Relaxed point defects in Cu2CdSnSe2S2 (C2)

Each is one defect in a periodic cell, named by the atoms that it adds and removes. Nearby atoms may have rearranged, and its site needn't be the most stable one. Unless it was free, the lattice is the bulk crystal's, which may come from another functional.

One interstitial B atom (BCd6Cu12S12Se12Sn6, charge +3), relaxed in HSE06:
49
Lattice="3.6806 -8.5585 5.1123 3.6806 8.5585 5.1123 -5.1536 0 10.2182" pbc="T T T"
S 0.632 -1.479 2.12
Cu 1.269 -0.013 3.755
Se -0.483 1.476 4.574
Cd 3.707 2.806 5.159
B 3.907 -6.053 5.631
Se 1.592 -1.355 5.756
Se 1.61 4.283 5.781
Cu -0.196 -2.803 6.552
Cu -0.229 2.821 6.565
S 4.235 -4.668 6.755
S -1.952 -1.452 7.113
S 4.374 1.411 7.174
Sn 2.425 0.086 7.67
Sn 2.389 5.687 7.744
Sn 2.202 -5.618 7.931
S 0.446 1.381 8.211
S 0.311 -4.24 8.258
Cu -0.92 -0.304 8.736
Cu 4.942 2.959 8.74
Cu 5.246 -2.56 9.293
Se 3.175 -1.4 9.6
Se -3.459 1.665 9.693
Se 3.202 4.32 9.709
Cd 1.146 2.764 10.215
Cd 1.098 8.523 10.24
Cd 1.056 -2.821 10.28
Se -0.923 4.324 10.696
Se 5.811 1.666 10.76
Se -1.029 -1.332 10.851
Cu -2.854 -2.806 11.546
Cu 3.146 -0.343 11.721
Cu -2.352 2.813 11.773
S 1.766 -4.307 12.225
S 1.806 1.38 12.232
Sn -0.27 -5.522 12.594
Sn -0.156 5.663 12.686
Sn -0.163 0.075 12.779
S -2.19 -4.228 13.213
S 4.163 -1.473 13.362
S -2.124 1.344 13.409
Cu 2.358 -2.799 13.84
Cu 2.32 2.845 13.928
Se 0.623 -1.353 14.713
Se 0.569 4.348 14.71
Cd -1.533 -2.723 15.133
Cd -1.354 7.994 15.232
Se 2.695 1.469 15.891
Cu 0.883 0.05 16.675
S 1.545 -1.529 18.222

One interstitial B atom (BCd6Cu12S12Se12Sn6, charge +2, atomic moments summing to 0.7 μB), relaxed in HSE06:
49
Lattice="3.6806 -8.5585 5.1123 3.6806 8.5585 5.1123 -5.1536 0 10.2182" pbc="T T T"
S 0.601 -1.469 2.056
Cu 1.265 -0.046 3.734
Se -0.478 1.423 4.559
Cd 3.542 8.116 5.027
Cd 3.648 2.771 5.161
B 4.042 -5.977 5.637
Se 2.236 -6.714 5.791
Se 1.591 -1.401 5.756
Se 1.569 4.252 5.81
Cu -0.268 2.745 6.544
S 4.562 -4.535 6.562
Cu -0.231 -2.797 6.616
S -1.995 -1.405 7.103
S 4.349 1.402 7.197
Sn 2.41 0.048 7.665
Sn 2.403 5.673 7.747
Sn 2.427 -5.206 8.118
S 0.466 1.376 8.24
S 0.145 -4.263 8.301
Cu -0.953 -0.278 8.73
Cu 5.003 2.914 8.792
Cu 5.179 -2.604 9.301
Se 3.113 -1.445 9.608
Se -3.44 1.582 9.647
Se 3.276 4.349 9.717
Cd 1.264 2.754 10.21
Cd 0.944 -2.867 10.253
Se -0.796 4.311 10.681
Se -1.071 -1.311 10.847
Cu -2.881 -2.805 11.526
Cu 3.174 -0.369 11.723
Cu -2.256 2.774 11.704
S 1.754 -4.329 12.205
S 1.828 1.353 12.232
Sn -0.266 -5.559 12.607
Sn -0.167 5.683 12.702
Sn -0.155 0.069 12.757
S -2.19 -4.239 13.166
S 4.157 -1.512 13.364
S -2.124 1.324 13.382
Cu 2.348 -2.848 13.846
Cu 2.23 2.791 13.966
Se 0.631 -1.351 14.695
Se 0.498 4.329 14.716
Cd -1.524 -2.737 15.086
Cd 4.774 0.006 15.297
Se 2.659 1.433 15.917
Cu 0.839 0.02 16.697
S 1.482 -1.575 18.23

One interstitial B atom (BCd6Cu12S12Se12Sn6, charge +1), loosely relaxed in HSE06:
49
Lattice="3.6806 -8.5585 5.1123 3.6806 8.5585 5.1123 -5.1536 0 10.2182" pbc="T T T"
Cd 0.012 0.364 0.506
S 0.655 -1.522 2.005
Cu 1.107 0.049 3.639
Se -0.587 1.627 4.305
Cd 3.593 2.75 5.135
Se 1.559 -1.382 5.639
Se 1.552 4.28 5.723
Cu -0.276 2.76 6.413
Cu -0.15 -2.877 6.573
S -1.683 -1.233 7.068
S 4.332 1.299 7.095
Sn 2.323 -5.273 7.41
Sn 2.366 -0.022 7.606
Sn 2.335 5.759 7.621
S 0.465 1.405 8.149
S 0.131 -4.387 8.241
Cu 4.853 2.727 8.835
Cu -1.226 0.056 8.899
Cu 4.698 -2.91 8.962
Se 3.006 -1.41 9.627
Se -3.063 1.51 9.639
Se 3.173 4.404 9.608
Cd 1.163 -8.478 10.084
Cd 0.972 -3.028 10.146
Cd 1.451 2.561 10.101
Se -1.014 -1.397 10.825
Se 5.077 1.419 10.851
Se -0.781 4.647 10.932
Cu -2.568 2.814 11.61
Cu -2.718 -2.903 11.719
Cu 3.386 -0.09 11.674
S 1.722 -4.372 12.21
S 1.704 1.378 12.263
Sn -0.264 0.076 12.713
Sn -0.228 -5.671 12.785
Sn 0.358 5.84 12.941
S 4.083 -1.486 13.335
S -2.201 1.38 13.319
S -2.224 -4.428 13.352
Cu 2.272 -2.795 13.74
Cu 2.257 2.687 14.045
Se 0.549 -1.331 14.625
Se 0.58 4.271 14.867
Cd -1.558 -2.82 15.162
Se 2.697 1.372 16.013
Cu 0.911 -0.112 16.71
S -0.176 -3.848 17.108
B 1.425 -3.082 17.099
S 1.756 -1.71 18.249

One interstitial B atom (BCd6Cu12S12Se12Sn6, atomic moments summing to 0.6 μB), loosely relaxed in HSE06:
49
Lattice="3.6806 -8.5585 5.1123 3.6806 8.5585 5.1123 -5.1536 0 10.2182" pbc="T T T"
S 0.966 -1.452 1.957
Cu 1.378 0.032 3.658
Se -0.285 1.634 4.533
Cd 3.456 -2.972 5.066
Cd -2.306 0.043 5.085
Se 1.538 -1.308 5.722
Se 1.732 4.417 5.74
Cu -0.15 -2.89 6.562
Cu -0.033 2.949 6.603
S 4.367 -4.249 7.071
S -1.859 -1.445 7.111
S 4.39 1.394 7.09
Sn 2.447 0.066 7.648
Sn 2.622 5.917 7.623
Sn 2.479 -5.615 7.697
S 0.499 -4.33 8.228
S 0.5 1.406 8.205
Cu 4.983 -2.849 8.807
Cu -1.252 0.016 8.785
Cu 4.929 2.809 8.797
Se 3.262 -1.291 9.626
Se -3.029 1.508 9.597
Se 3.265 4.402 9.585
Cd 1.153 2.927 10.127
Cd 1.231 -2.87 10.192
Cd -5.029 -0.077 10.226
Se -0.834 -1.35 10.776
Se -0.943 4.378 10.804
Se 5.404 1.475 10.856
Cu -2.54 -2.921 11.562
Cu -2.73 2.901 11.607
Cu 3.697 0.121 11.782
S 1.767 1.49 12.146
S 1.745 -4.381 12.186
Sn -0.182 -5.743 12.71
Sn -0.15 0.108 12.731
Sn -0.147 5.81 12.746
S -2.129 -4.412 13.248
B 4.808 -1.113 13.261
S -2.074 1.467 13.272
S 3.126 -1.311 13.383
Cu 2.42 2.824 13.899
Cu 1.776 -3.062 14.018
Se 0.662 4.351 14.665
Se 0.278 -1.319 14.799
Cd -1.419 2.85 15.314
Se 2.808 1.396 15.858
Cu 1.002 -0.002 16.738
S 1.581 -1.445 18.433

One interstitial B atom (BCd6Cu12S12Se12Sn6, charge -1), loosely relaxed in HSE06:
49
Lattice="3.6806 -8.5585 5.1123 3.6806 8.5585 5.1123 -5.1536 0 10.2182" pbc="T T T"
S 0.635 -1.477 2.123
Cu 1.176 0.033 3.786
Se -0.594 1.577 4.383
Cd -2.546 0.022 5.136
Cd 3.725 -3.001 5.249
Cd 3.617 2.842 5.168
Cd 3.547 -8.394 5.459
Se 1.612 -1.466 5.735
Se 1.527 4.34 5.754
Cu -0.25 2.749 6.473
Cu -0.265 -2.871 6.572
S -2.036 -1.497 7.148
S 4.286 1.355 7.127
Sn 2.444 -5.217 7.534
Sn 2.37 -0.017 7.655
Sn 2.349 5.748 7.701
S 0.185 -4.369 8.22
S 0.443 1.332 8.197
Cu -1.314 -0.056 8.78
Cu 5.08 -2.732 8.93
Cu 4.961 2.719 8.872
Se 3.085 -1.447 9.621
Se -3.155 1.372 9.61
Se 3.248 4.356 9.612
Se -0.9 4.01 10.04
Cd 0.913 -2.906 10.071
Cd 1.356 2.669 10.201
Se -1.064 -1.357 10.879
Se 5.121 1.556 10.983
Cu -2.353 2.63 11.504
Cu 3.451 -0.075 11.66
B -1.604 4.692 11.678
Cu -2.754 -2.878 11.837
S 1.677 -4.333 12.052
S 1.73 1.349 12.3
Sn -0.19 -5.667 12.808
Sn -0.221 0.028 12.809
Sn -0.331 5.862 13.057
S 4.098 -1.46 13.369
S -2.152 1.357 13.385
S -2.137 -4.388 13.46
Cu 2.194 -2.697 13.583
Cu 2.218 2.798 14.008
Se 0.571 -1.341 14.768
Se 0.541 4.372 14.932
Se 2.679 1.463 15.992
Cu 0.945 -0.001 16.866
S 0.304 -3.899 17.179
S 1.553 -1.164 18.733
